Relaxed structures from a DFT study of these cases:
- the etch reaction HfO2(s) + 4 CH3COOH(g) → Hf(CH3COO)4(g) + 2 H2O(g) of bulk HfO2 (P21/c)
- a top Hf atom (originally bonded to 6 O) carrying 4 CH3COO (the surface has 4 H on its O atoms) on bare monoclinic HfO2(-111)
- a top Hf atom (originally bonded to 6 O) carrying 3 CH3COO (the surface has 3 H on its O atoms) on bare monoclinic HfO2(-111)
- the reaction Hf* + 4 CH3COOH(g) → Hf vacancy holding 4 H + Hf(CH3COO)4(g) at a top Hf atom (originally bonded to 6 O) on bare monoclinic HfO2(-111)
- the reaction Hf(CH3COO)3* + CH3COOH(g) → Hf(CH3COO)4* + H* (on O) at a top Hf atom (originally bonded to 6 O) on bare monoclinic HfO2(-111)
- the reaction Hf(CH3COO)4* + 4 H* (on O) → Hf vacancy holding 4 H + Hf(CH3COO)4(g) at a top Hf atom (originally bonded to 6 O) on bare monoclinic HfO2(-111)

They can include metastable forms and reference structures, such as a clean host or a free molecule. Learned potentials proposed many of the starting structures, and made any amorphous part.

A slab (C8H16Hf36O80), relaxed in r2SCAN+rVV10 with the first 36 atoms held:
140
Lattice="11.8704 0 0 -4.9449 11.0328 0 0 0 27.5" pbc="T T F"
O 7.925 3.174 6
O 2.319 6.852 6
O -3.286 10.529 6
O 10.59 0.415 6.448
O 4.985 4.093 6.448
O -0.62 7.771 6.448
O 4.385 0.5 6.553
O -1.22 4.177 6.553
O 5.045 7.855 6.553
O 8.164 0.628 6.949
Hf 9.442 2.306 6.904
O 2.559 4.306 6.949
Hf 3.837 5.984 6.904
O -3.046 7.983 6.949
Hf -1.768 9.662 6.904
O 1.771 1.988 7.136
O 8.036 5.665 7.136
O 2.431 9.343 7.136
Hf 3.791 2.556 7.16
Hf -1.815 6.234 7.16
Hf 4.451 9.911 7.16
Hf 6.25 0.095 7.445
Hf 0.579 0.316 7.425
Hf 0.645 3.773 7.445
Hf 6.844 3.994 7.425
Hf 6.91 7.45 7.445
Hf 1.239 7.671 7.425
O 5.826 2.099 7.943
O 0.221 5.776 7.943
O 6.486 9.454 7.943
O -0.571 2.208 8.154
O 5.695 5.886 8.154
O 0.089 9.564 8.154
O 8.513 3.061 8.492
O 2.908 6.738 8.492
O -2.697 10.416 8.492
O 3.727 2.923 9.123
O -1.867 6.591 9.123
O 4.403 10.251 9.132
O 6.636 0.175 9.489
O 1.029 3.849 9.494
O 7.312 7.534 9.505
O 0.248 0.276 9.724
O 6.495 3.951 9.746
O 0.886 7.633 9.726
Hf 5.492 2.028 10.035
Hf 6.15 9.372 10.022
O 4.195 0.446 10.141
Hf -0.128 5.705 10.056
O -1.385 4.084 10.215
O 4.883 7.783 10.189
Hf -0.297 2.246 10.251
Hf 5.99 5.926 10.288
Hf 0.385 9.604 10.27
Hf 8.53 3.495 10.519
Hf 2.922 7.223 10.491
Hf -2.668 10.915 10.481
O 9.65 1.659 10.563
O 4.061 5.362 10.601
O -1.558 9.058 10.631
Hf 2.759 3.8 10.734
Hf -2.808 7.441 10.747
Hf 8.356 0.096 10.755
O 2.443 9.202 11.041
O 1.716 1.883 11.101
O 8.072 5.499 11.061
O 7.206 1.905 11.27
O 1.63 5.616 11.255
O -3.981 9.301 11.301
O 4.447 2.858 11.613
O -1.145 6.503 11.62
O 5.21 10.234 11.63
O 0.479 10.27 12.217
O -0.295 2.607 12.338
O 6.106 6.456 12.293
O 2.523 0.01 12.598
O 8.818 3.507 12.636
O 3.32 7.257 12.6
H -1.119 2.96 12.721
O 8.076 0.038 12.836
O 2.4 3.747 12.864
O -3.142 7.377 12.862
O 0.834 7.607 13.126
Hf 7.886 5.357 13.224
Hf 1.45 1.801 13.285
Hf 2.086 9.187 13.309
Hf -3.559 9.392 13.34
O 6.46 3.898 13.393
Hf 2.068 5.772 13.382
Hf 7.629 2.04 13.454
Hf 4.494 3.277 13.556
Hf -1.102 7.075 13.628
Hf 5.204 10.467 13.594
O 0.284 0.148 13.815
O 5.686 1.556 13.796
Hf 5.067 7.131 13.812
Hf -0.496 10.923 13.799
O 6.435 8.773 13.887
O 0.202 5.388 14.037
O -1.637 9.112 14.04
O 4.068 5.267 14.117
O 3.238 1.736 14.333
O 3.984 8.998 14.271
O 9.483 1.241 14.377
O -2.274 5.415 14.4
O 0.98 9.978 14.736
O 6.725 6.22 14.864
H 9.938 1.861 14.966
O 0.398 2.87 14.972
O 2.296 6.832 15.269
H 7.323 6.808 15.359
O 7.481 2.683 15.543
Hf -0.698 4.648 15.665
H 0.571 2.398 15.798
O -0.93 7.125 15.821
O 9.548 3.3 16.017
O -3.057 7.826 16.02
C 8.308 3.253 16.293
C 1.795 6.519 16.389
C -1.905 7.734 16.454
O 1.132 5.466 16.584
H 1.717 8.459 17.201
O -0.16 3.385 17.546
C 7.805 3.891 17.549
H 7.988 4.966 17.49
C 2.05 7.468 17.517
H -0.792 9.189 17.5
H 6.744 3.696 17.672
O -1.328 5.22 17.734
H 3.125 7.534 17.698
C -1.499 8.389 17.74
C -0.743 4.228 18.277
H -2.363 8.8 18.256
H 8.368 3.521 18.407
H 1.537 7.155 18.422
H -0.98 7.666 18.366
C -0.724 4.099 19.767
H -0.673 3.052 20.06
H 0.177 4.595 20.136
H -1.587 4.59 20.21

A slab (C8H16Hf36O80), relaxed in r2SCAN+rVV10 with the first 36 atoms held:
140
Lattice="11.8704 0 0 -4.9449 11.0328 0 0 0 27.5" pbc="T T F"
O 7.925 3.174 6
O 2.319 6.852 6
O -3.286 10.529 6
O 10.59 0.415 6.448
O 4.985 4.093 6.448
O -0.62 7.771 6.448
O 4.385 0.5 6.553
O -1.22 4.177 6.553
O 5.045 7.855 6.553
O 8.164 0.628 6.949
Hf 9.442 2.306 6.904
O 2.559 4.306 6.949
Hf 3.837 5.984 6.904
O -3.046 7.983 6.949
Hf -1.768 9.662 6.904
O 1.771 1.988 7.136
O 8.036 5.665 7.136
O 2.431 9.343 7.136
Hf 3.791 2.556 7.16
Hf -1.815 6.234 7.16
Hf 4.451 9.911 7.16
Hf 6.25 0.095 7.445
Hf 0.579 0.316 7.425
Hf 0.645 3.773 7.445
Hf 6.844 3.994 7.425
Hf 6.91 7.45 7.445
Hf 1.239 7.671 7.425
O 5.826 2.099 7.943
O 0.221 5.776 7.943
O 6.486 9.454 7.943
O -0.571 2.208 8.154
O 5.695 5.886 8.154
O 0.089 9.564 8.154
O 8.513 3.061 8.492
O 2.908 6.738 8.492
O -2.697 10.416 8.492
O 3.727 2.916 9.123
O -1.86 6.592 9.128
O 4.396 10.254 9.133
O 6.638 0.167 9.495
O 1.029 3.854 9.493
O 7.31 7.534 9.502
O 0.238 0.274 9.715
O 0.894 7.637 9.73
O 6.496 3.948 9.754
Hf 5.502 2.029 10.035
Hf 6.138 9.371 10.022
Hf -0.126 5.705 10.061
O 4.203 0.442 10.156
Hf -0.298 2.249 10.239
O -1.39 4.096 10.214
O 4.881 7.777 10.18
Hf 6.004 5.924 10.29
Hf 0.371 9.602 10.269
Hf 2.935 7.196 10.484
Hf -2.675 10.915 10.461
O 9.651 1.665 10.571
Hf 8.528 3.516 10.559
O 4.065 5.354 10.604
O -1.565 9.058 10.615
Hf 2.757 3.792 10.735
Hf 8.366 0.117 10.756
Hf -2.812 7.427 10.75
O 1.709 1.872 11.084
O 8.074 5.511 11.063
O 2.445 9.191 11.055
O 7.21 1.902 11.278
O 1.632 5.614 11.262
O -3.985 9.306 11.273
O 4.441 2.84 11.61
O -1.107 6.542 11.64
O 5.188 10.22 11.637
O -0.299 2.645 12.297
O 6.117 6.474 12.277
O 0.454 10.184 12.26
O 3.294 7.272 12.606
O -2.389 11.024 12.573
H -1.12 2.993 12.693
O 8.818 3.512 12.68
O 8.054 0.02 12.842
O 2.39 3.728 12.853
O -3.131 7.402 12.854
Hf 2.191 9.102 13.194
Hf 1.415 1.825 13.275
Hf 7.819 5.428 13.331
O 0.869 7.597 13.266
Hf -3.593 9.405 13.301
O 6.45 3.835 13.381
Hf 2.082 5.748 13.403
Hf 7.627 2.042 13.486
Hf 4.501 3.245 13.551
Hf 5.186 10.455 13.613
O 0.261 0.159 13.708
Hf -1.099 7.054 13.651
Hf -0.605 10.93 13.748
O 5.678 1.461 13.791
Hf 5.164 7.068 13.888
O 6.441 8.802 13.915
O 0.207 5.313 14.022
O 4.056 5.221 14.077
O -1.738 9.135 14.166
O 3.232 1.703 14.303
O 3.964 8.98 14.296
O 9.435 1.188 14.435
O -2.234 5.56 14.46
O 6.684 6.183 14.784
O 0.933 9.888 14.832
O 0.357 2.754 14.89
H 9.889 1.699 15.118
H 0.594 9.136 15.344
O 2.335 6.665 15.373
H 0.149 2.043 15.579
O 7.38 2.619 15.6
Hf -0.666 4.493 15.635
O -0.554 7.42 15.814
O 9.42 3.391 15.882
C 8.211 3.303 16.253
C 1.873 6.257 16.474
O 1.123 5.251 16.598
O -0.432 1.2 16.785
C -1.211 7.103 16.86
H 7.415 5.039 17.069
O -1.485 5.909 17.131
H -2.456 8.754 17.264
C 7.751 4.066 17.448
O -0.41 3.326 17.47
H 2.609 8.001 17.479
C -0.492 2.071 17.683
C 2.285 6.989 17.716
C -1.661 8.201 17.772
H 6.903 3.568 17.913
H -0.844 8.904 17.942
H 8.568 4.233 18.145
H 3.123 6.451 18.166
H 1.472 6.988 18.44
H -2.036 7.808 18.712
C -0.703 1.649 19.113
H 11.496 0.624 19.266
H 10.097 1.701 19.327
H -0.197 2.331 19.794

A slab (C8H16Hf36O80), relaxed in r2SCAN+rVV10 with the first 36 atoms held:
140
Lattice="11.8704 0 0 -4.9449 11.0328 0 0 0 27.5" pbc="T T F"
O 7.925 3.174 6
O 2.319 6.852 6
O -3.286 10.529 6
O 10.59 0.415 6.448
O 4.985 4.093 6.448
O -0.62 7.771 6.448
O 4.385 0.5 6.553
O -1.22 4.177 6.553
O 5.045 7.855 6.553
O 8.164 0.628 6.949
Hf 9.442 2.306 6.904
O 2.559 4.306 6.949
Hf 3.837 5.984 6.904
O -3.046 7.983 6.949
Hf -1.768 9.662 6.904
O 1.771 1.988 7.136
O 8.036 5.665 7.136
O 2.431 9.343 7.136
Hf 3.791 2.556 7.16
Hf -1.815 6.234 7.16
Hf 4.451 9.911 7.16
Hf 6.25 0.095 7.445
Hf 0.579 0.316 7.425
Hf 0.645 3.773 7.445
Hf 6.844 3.994 7.425
Hf 6.91 7.45 7.445
Hf 1.239 7.671 7.425
O 5.826 2.099 7.943
O 0.221 5.776 7.943
O 6.486 9.454 7.943
O -0.571 2.208 8.154
O 5.695 5.886 8.154
O 0.089 9.564 8.154
O 8.513 3.061 8.492
O 2.908 6.738 8.492
O -2.697 10.416 8.492
O 3.728 2.916 9.131
O -1.865 6.583 9.121
O 4.397 10.257 9.129
O 6.638 0.181 9.495
O 1.031 3.845 9.495
O 7.303 7.529 9.502
O 0.245 0.279 9.714
O 6.496 3.951 9.744
O 0.885 7.624 9.728
Hf 5.494 2.033 10.042
Hf 6.144 9.371 10.009
Hf -0.126 5.699 10.06
O 4.204 0.447 10.152
Hf -0.296 2.242 10.238
O -1.392 4.085 10.205
O 4.885 7.778 10.213
Hf 5.986 5.925 10.29
Hf 0.387 9.597 10.271
Hf 8.529 3.506 10.528
Hf 2.916 7.21 10.499
Hf -2.661 10.912 10.47
O 9.649 1.668 10.581
O 4.054 5.361 10.584
O -1.557 9.05 10.624
Hf 2.761 3.798 10.748
Hf -2.811 7.435 10.734
Hf 8.35 0.106 10.764
O 2.447 9.203 11.035
O 1.729 1.866 11.094
O 8.049 5.507 11.068
O 7.213 1.919 11.289
O 1.629 5.594 11.265
O -3.982 9.312 11.26
O 4.477 2.899 11.632
O -1.159 6.488 11.623
O 5.191 10.229 11.606
O 0.446 10.221 12.226
O -0.257 2.652 12.298
O 6.08 6.375 12.336
O 3.314 7.242 12.604
O -2.394 11.022 12.594
H -1.073 3.022 12.674
O 8.798 3.567 12.663
O -3.152 7.395 12.822
O 8.049 0.016 12.857
O 2.4 3.729 12.875
O 0.825 7.576 12.995
Hf 1.455 1.784 13.263
Hf 7.859 5.393 13.261
Hf 2.092 9.152 13.281
Hf -3.579 9.392 13.295
Hf 2.012 5.766 13.408
Hf 7.639 2.048 13.496
Hf 4.485 3.265 13.59
O 6.489 3.854 13.595
Hf -1.071 7.098 13.614
Hf 5.191 10.429 13.559
O 5.663 1.519 13.742
O 0.278 0.13 13.76
Hf 5.037 7.106 13.842
O 6.427 8.758 13.838
Hf -0.498 10.897 13.815
O 0.159 5.273 14.025
O 9.631 1.284 14.189
O 3.99 5.275 14.177
O -1.736 9.08 14.164
O 3.224 1.733 14.349
O 3.972 8.975 14.284
H 10.341 1.857 14.518
O -2.293 5.633 14.47
O 0.974 9.925 14.718
O 6.686 6.25 14.843
O 0.206 2.695 14.897
O 2.061 6.99 15.23
Hf -0.882 4.53 15.611
O -0.128 7.323 15.612
O 7.479 2.097 15.681
H 0.295 2.166 15.701
O 9.299 3.31 15.722
H 7.03 6.146 15.758
C 1.087 7.391 15.952
C 8.379 2.684 16.337
O 0.953 4.869 16.78
H -2.013 8.231 16.957
O 7.957 5.809 17.138
H 1.453 9.087 17.106
O -1.691 5.609 17.194
C -2.79 6.287 17.318
C 1.411 8.006 17.271
O -0.285 3.209 17.466
C 0.731 3.941 17.625
H 2.375 7.659 17.634
C -2.605 7.725 17.724
C 8.359 2.666 17.824
H -3.565 8.217 17.859
H 0.617 7.791 17.983
H 8.03 3.658 18.145
H 7.674 1.906 18.189
H 9.369 2.522 18.205
H 2.695 3.817 18.426
H -2.027 7.772 18.649
C 1.665 3.758 18.775
H 1.478 2.817 19.284
H 1.512 4.584 19.474

A slab (C8H16Hf36O80), relaxed in r2SCAN+rVV10 with the first 36 atoms held:
140
Lattice="11.8704 0 0 -4.9449 11.0328 0 0 0 27.5" pbc="T T F"
O 7.925 3.174 6
O 2.319 6.852 6
O -3.286 10.529 6
O 10.59 0.415 6.448
O 4.985 4.093 6.448
O -0.62 7.771 6.448
O 4.385 0.5 6.553
O -1.22 4.177 6.553
O 5.045 7.855 6.553
O 8.164 0.628 6.949
Hf 9.442 2.306 6.904
O 2.559 4.306 6.949
Hf 3.837 5.984 6.904
O -3.046 7.983 6.949
Hf -1.768 9.662 6.904
O 1.771 1.988 7.136
O 8.036 5.665 7.136
O 2.431 9.343 7.136
Hf 3.791 2.556 7.16
Hf -1.815 6.234 7.16
Hf 4.451 9.911 7.16
Hf 6.25 0.095 7.445
Hf 0.579 0.316 7.425
Hf 0.645 3.773 7.445
Hf 6.844 3.994 7.425
Hf 6.91 7.45 7.445
Hf 1.239 7.671 7.425
O 5.826 2.099 7.943
O 0.221 5.776 7.943
O 6.486 9.454 7.943
O -0.571 2.208 8.154
O 5.695 5.886 8.154
O 0.089 9.564 8.154
O 8.513 3.061 8.492
O 2.908 6.738 8.492
O -2.697 10.416 8.492
O 3.728 2.923 9.123
O -1.865 6.593 9.123
O 4.402 10.252 9.133
O 6.637 0.174 9.489
O 1.029 3.849 9.494
O 7.311 7.534 9.504
O 0.247 0.277 9.722
O 6.496 3.951 9.747
O 0.886 7.634 9.726
Hf 5.493 2.027 10.035
Hf 6.148 9.373 10.021
O 4.197 0.445 10.139
Hf -0.127 5.705 10.056
O -1.386 4.085 10.212
O 4.882 7.784 10.185
Hf -0.297 2.247 10.251
Hf 5.989 5.927 10.288
Hf 0.385 9.605 10.273
Hf 8.53 3.494 10.52
Hf 2.922 7.225 10.492
Hf -2.666 10.918 10.478
O 9.65 1.659 10.563
O 4.063 5.362 10.602
O -1.558 9.059 10.633
Hf 2.761 3.8 10.733
Hf -2.807 7.442 10.743
Hf 8.356 0.096 10.758
O 2.44 9.204 11.046
O 1.716 1.882 11.1
O 8.073 5.501 11.059
O 7.206 1.902 11.272
O 1.633 5.617 11.253
O -3.981 9.304 11.291
O 4.446 2.852 11.613
O -1.145 6.506 11.618
O 5.209 10.232 11.634
O 0.467 10.264 12.227
O -0.292 2.617 12.335
O 6.108 6.469 12.291
O 2.531 0.005 12.596
O 8.817 3.503 12.634
O 3.324 7.259 12.599
H -1.112 2.976 12.72
O 8.074 0.04 12.84
O 2.408 3.749 12.861
O -3.14 7.385 12.86
O 0.833 7.608 13.122
Hf 7.889 5.358 13.216
Hf 1.45 1.808 13.285
Hf 2.083 9.186 13.315
Hf -3.565 9.402 13.325
O 6.456 3.898 13.369
Hf 2.07 5.772 13.378
Hf 7.626 2.042 13.458
Hf 4.495 3.277 13.556
Hf -1.101 7.069 13.627
Hf 5.2 10.474 13.598
O 0.28 0.156 13.799
O 5.684 1.553 13.81
Hf 5.072 7.133 13.814
Hf -0.503 10.92 13.811
O 6.441 8.781 13.904
O 0.203 5.375 14.007
O 4.073 5.269 14.121
O -1.675 9.107 14.1
O 3.236 1.734 14.333
O 3.987 8.998 14.27
O 9.471 1.241 14.395
O -2.269 5.416 14.375
O 0.973 9.971 14.744
O 6.739 6.215 14.857
H 9.916 1.865 14.99
O 0.414 2.872 14.959
O 2.299 6.847 15.258
H 7.342 6.762 15.391
O 7.486 2.74 15.532
Hf -0.678 4.663 15.661
H 0.595 2.41 15.79
O -0.848 7.047 15.81
O 9.557 3.332 16.016
O -2.98 7.647 16.227
C 8.309 3.343 16.261
C 1.867 6.461 16.384
O 1.212 5.398 16.549
C -1.783 7.695 16.49
H -0.494 9.225 17.169
H 1.99 8.358 17.31
H 8.08 5.14 17.353
O -0.147 3.36 17.519
H 6.721 3.991 17.526
C 7.8 4.09 17.453
C 2.21 7.32 17.561
C -1.236 8.545 17.595
H 3.284 7.252 17.749
O -1.245 5.231 17.754
H -2.029 9.097 18.093
C -0.687 4.211 18.273
H -0.719 7.899 18.306
H 8.285 3.719 18.357
H 1.666 7.006 18.449
C -0.651 4.053 19.76
H -0.693 3 20.031
H 0.302 4.45 20.119
H -1.456 4.613 20.232

A slab (C8H16Hf36O80), relaxed in r2SCAN+rVV10 with the first 36 atoms held:
140
Lattice="11.8704 0 0 -4.9449 11.0328 0 0 0 27.5" pbc="T T F"
O 7.925 3.174 6
O 2.319 6.852 6
O -3.286 10.529 6
O 10.59 0.415 6.448
O 4.985 4.093 6.448
O -0.62 7.771 6.448
O 4.385 0.5 6.553
O -1.22 4.177 6.553
O 5.045 7.855 6.553
O 8.164 0.628 6.949
Hf 9.442 2.306 6.904
O 2.559 4.306 6.949
Hf 3.837 5.984 6.904
O -3.046 7.983 6.949
Hf -1.768 9.662 6.904
O 1.771 1.988 7.136
O 8.036 5.665 7.136
O 2.431 9.343 7.136
Hf 3.791 2.556 7.16
Hf -1.815 6.234 7.16
Hf 4.451 9.911 7.16
Hf 6.25 0.095 7.445
Hf 0.579 0.316 7.425
Hf 0.645 3.773 7.445
Hf 6.844 3.994 7.425
Hf 6.91 7.45 7.445
Hf 1.239 7.671 7.425
O 5.826 2.099 7.943
O 0.221 5.776 7.943
O 6.486 9.454 7.943
O -0.571 2.208 8.154
O 5.695 5.886 8.154
O 0.089 9.564 8.154
O 8.513 3.061 8.492
O 2.908 6.738 8.492
O -2.697 10.416 8.492
O 3.737 2.911 9.116
O -1.856 6.601 9.139
O 4.398 10.262 9.122
O 6.642 0.178 9.491
O 1.025 3.859 9.495
O 7.312 7.545 9.503
O 0.229 0.265 9.722
O 6.486 3.949 9.746
O 0.893 7.631 9.737
Hf 5.499 2.02 10.033
Hf 6.169 9.372 10.022
O 4.2 0.434 10.144
Hf -0.148 5.715 10.064
Hf -0.292 2.241 10.246
O -1.395 4.097 10.185
O 4.879 7.777 10.168
Hf 5.977 5.939 10.294
Hf 0.384 9.611 10.264
Hf 8.532 3.518 10.505
Hf 2.941 7.226 10.49
Hf -2.674 10.886 10.495
O 9.658 1.672 10.607
O 4.047 5.346 10.602
O -1.539 9.047 10.608
Hf 8.361 0.097 10.747
Hf 2.761 3.767 10.704
Hf -2.81 7.475 10.771
O 8.049 5.532 11.001
O 1.728 1.845 11.05
O 2.432 9.196 11.062
O 7.22 1.924 11.277
O 1.628 5.615 11.265
O -3.975 9.296 11.294
O 4.437 2.807 11.604
O 5.134 10.18 11.587
O -1.104 6.513 11.703
O 0.482 10.255 12.233
O -0.21 2.752 12.287
O 6.048 6.435 12.32
O 8.82 3.622 12.625
O 3.322 7.234 12.621
O -2.376 10.981 12.626
H -1.024 3.1 12.687
O 8.075 0.082 12.849
O 2.415 3.705 12.806
O -3.167 7.39 12.842
Hf 7.759 5.404 13.123
Hf 1.458 1.747 13.252
O 6.401 3.876 13.273
Hf 2.072 5.704 13.294
Hf 2.071 9.192 13.312
O 0.178 0.142 13.432
Hf 7.651 2.096 13.417
O 0.918 7.492 13.425
Hf -3.558 9.384 13.441
Hf 4.469 3.264 13.538
Hf 5.162 10.486 13.532
Hf -1.098 7.006 13.742
Hf -0.495 10.911 13.822
O 5.732 1.577 13.902
O 6.37 8.784 13.872
Hf 5.028 7.167 13.954
O -1.518 8.992 13.964
O 0.251 5.251 14.157
O 3.904 5.258 14.209
O 9.572 1.336 14.33
O 3.275 1.725 14.297
O 3.908 9.029 14.264
H 0.092 4.33 14.464
O 9.281 5.715 14.638
H 10.273 1.916 14.672
O 6.702 6.105 14.8
O 1.002 10.002 14.755
O 0.469 2.607 14.853
O 7.826 3.07 15.359
O -3.231 10.415 15.509
H 0.85 2.45 15.721
O -3.497 8.273 15.744
O -0.578 7.243 15.899
Hf 8.096 6.186 16.182
O 4.71 7.275 16.155
C -3.28 9.423 16.266
C 7.567 3.217 16.568
H 6.704 1.265 16.736
C -0.89 6.932 17.06
O 7.751 4.341 17.155
C 5.279 7.146 17.257
C 7.05 2.072 17.38
O -2.047 6.503 17.409
O 6.533 6.962 17.428
C -3.067 9.561 17.737
H 0.784 7.924 17.925
H -2.004 9.404 17.94
H 7.866 1.703 18.007
H 6.259 2.413 18.046
H 0.795 6.172 18.078
C 0.157 7.058 18.13
H -3.33 10.566 18.057
H 3.485 7.675 18.304
H -3.631 8.811 18.288
C 4.436 7.188 18.501
H 4.246 6.158 18.814
H -0.287 7.108 19.122
H 4.972 7.681 19.31

A slab (C8H16Hf36O80), relaxed in r2SCAN+rVV10 with the first 36 atoms held:
140
Lattice="11.8704 0 0 -4.9449 11.0328 0 0 0 27.5" pbc="T T F"
O 7.925 3.174 6
O 2.319 6.852 6
O -3.286 10.529 6
O 10.59 0.415 6.448
O 4.985 4.093 6.448
O -0.62 7.771 6.448
O 4.385 0.5 6.553
O -1.22 4.177 6.553
O 5.045 7.855 6.553
O 8.164 0.628 6.949
Hf 9.442 2.306 6.904
O 2.559 4.306 6.949
Hf 3.837 5.984 6.904
O -3.046 7.983 6.949
Hf -1.768 9.662 6.904
O 1.771 1.988 7.136
O 8.036 5.665 7.136
O 2.431 9.343 7.136
Hf 3.791 2.556 7.16
Hf -1.815 6.234 7.16
Hf 4.451 9.911 7.16
Hf 6.25 0.095 7.445
Hf 0.579 0.316 7.425
Hf 0.645 3.773 7.445
Hf 6.844 3.994 7.425
Hf 6.91 7.45 7.445
Hf 1.239 7.671 7.425
O 5.826 2.099 7.943
O 0.221 5.776 7.943
O 6.486 9.454 7.943
O -0.571 2.208 8.154
O 5.695 5.886 8.154
O 0.089 9.564 8.154
O 8.513 3.061 8.492
O 2.908 6.738 8.492
O -2.697 10.416 8.492
O 3.733 2.897 9.119
O -1.857 6.588 9.137
O 4.39 10.251 9.126
O 6.641 0.179 9.494
O 1.023 3.85 9.499
O 7.307 7.539 9.502
O 0.23 0.265 9.71
O 6.485 3.943 9.749
O 0.896 7.629 9.74
Hf 5.501 2.019 10.037
Hf 6.161 9.373 10.02
Hf -0.149 5.713 10.071
O 4.204 0.431 10.16
Hf -0.295 2.233 10.244
O -1.386 4.091 10.223
O 4.88 7.781 10.199
Hf 5.978 5.93 10.3
Hf 0.388 9.606 10.264
Hf 8.528 3.512 10.512
Hf 2.941 7.22 10.491
Hf -2.673 10.884 10.487
O 9.641 1.677 10.567
O 4.035 5.341 10.584
O -1.54 9.044 10.601
Hf 2.76 3.758 10.708
Hf 8.36 0.105 10.758
Hf -2.805 7.464 10.757
O 8.055 5.526 11.004
O 1.718 1.834 11.061
O 2.443 9.195 11.068
O 7.216 1.924 11.293
O 1.627 5.605 11.266
O -3.978 9.297 11.277
O 4.436 2.81 11.609
O 5.176 10.26 11.587
O -1.099 6.52 11.699
O 0.476 10.218 12.238
O -0.277 2.599 12.323
O 6.019 6.358 12.312
O 8.817 3.609 12.645
O 3.304 7.235 12.633
O -2.409 10.966 12.624
H -1.087 2.975 12.707
O 2.384 3.674 12.807
O -3.16 7.376 12.821
O 8.079 0.08 12.862
Hf 7.757 5.41 13.138
Hf 1.456 1.726 13.272
O 6.395 3.871 13.319
Hf 2.05 5.69 13.291
Hf 2.075 9.169 13.314
O 0.908 7.482 13.429
Hf -3.574 9.349 13.407
Hf 7.643 2.103 13.455
Hf 4.464 3.244 13.548
Hf 5.157 10.475 13.544
O 0.239 0.086 13.721
O 6.308 8.745 13.672
Hf -1.124 6.998 13.768
Hf -0.484 10.886 13.824
O 5.719 1.554 13.882
Hf 5.015 7.158 13.95
O -1.57 9.011 14.019
O 0.21 5.225 14.102
O 3.884 5.212 14.183
O 3.255 1.687 14.327
O 3.911 9.042 14.303
O 9.576 1.338 14.355
H 0.056 4.309 14.426
H 10.29 1.906 14.688
O 9.254 5.77 14.69
O 6.753 6.245 14.745
O 1.003 9.984 14.751
O 0.49 2.628 14.882
O 7.77 3.104 15.407
O -3.676 8.782 15.546
H 0.954 2.643 15.723
O -0.479 7.238 15.855
O 4.681 7.047 16.106
H -4.814 11.017 16.2
Hf 8.006 6.173 16.269
C 7.424 8.921 16.548
C 8.222 3.17 16.575
H 5.634 10.006 16.591
C 6.691 10.196 16.814
H 8.035 1.068 16.936
C 4.93 6.133 16.948
H 2.989 5.288 17.049
C -0.938 7.16 17.009
O 8.421 4.293 17.139
O 6.066 5.627 17.181
H 9.63 1.761 17.253
C 8.554 1.932 17.346
O -2.146 6.861 17.289
O 7.249 7.945 17.322
C 3.762 5.623 17.744
H 0.853 7.979 17.832
H 6.746 10.434 17.876
C -0.013 7.411 18.164
H 3.339 6.45 18.317
H 8.327 2.073 18.4
H 4.053 4.817 18.411
H 0.321 6.445 18.551
H -0.538 7.922 18.968
